Relaxed structures from a DFT study of the gas-phase reaction NH3 + cyclo[OSiH2OSiH2] → NH2SiH2OSiH2OH; second reactant: a molecular model of a siloxane ring of two Si, surface modeled: silica

They can include metastable forms and fragments. Learned potentials proposed many of the starting structures.

A free molecule (7 H, 1 N, 2 O and 2 Si atoms, singlet), relaxed in ωB97X-D3(BJ):
12
pbc="F F F"
N 0.96 -1.316 0.431
H 0.749 -1.774 1.307
H 1.877 -1.591 0.108
Si -0.29 -1.137 -0.759
H -1.281 -2.238 -0.695
H 0.397 -1.105 -2.073
O -1.12 0.249 -0.503
Si -0.742 1.695 0.185
H -1.606 1.849 1.382
H -0.994 2.793 -0.776
O 0.851 1.724 0.576
H 1.2 0.851 0.816

The reactants' complex (7 H, 1 N, 2 O and 2 Si atoms, singlet), relaxed in ωB97X-D3(BJ):
12
pbc="F F F"
N 0.791 0.797 -1.644
H 1.61 1.37 -1.82
H 0.862 -0.057 -2.189
H -0.035 1.294 -1.963
O -0.003 -0.333 1.982
Si 0.509 0.265 0.432
H 1.859 -0.339 0.303
H 0.488 1.733 0.648
O -0.856 -0.532 -0.208
Si -1.301 -1.078 1.308
H -1.3 -2.56 1.41
H -2.623 -0.56 1.742
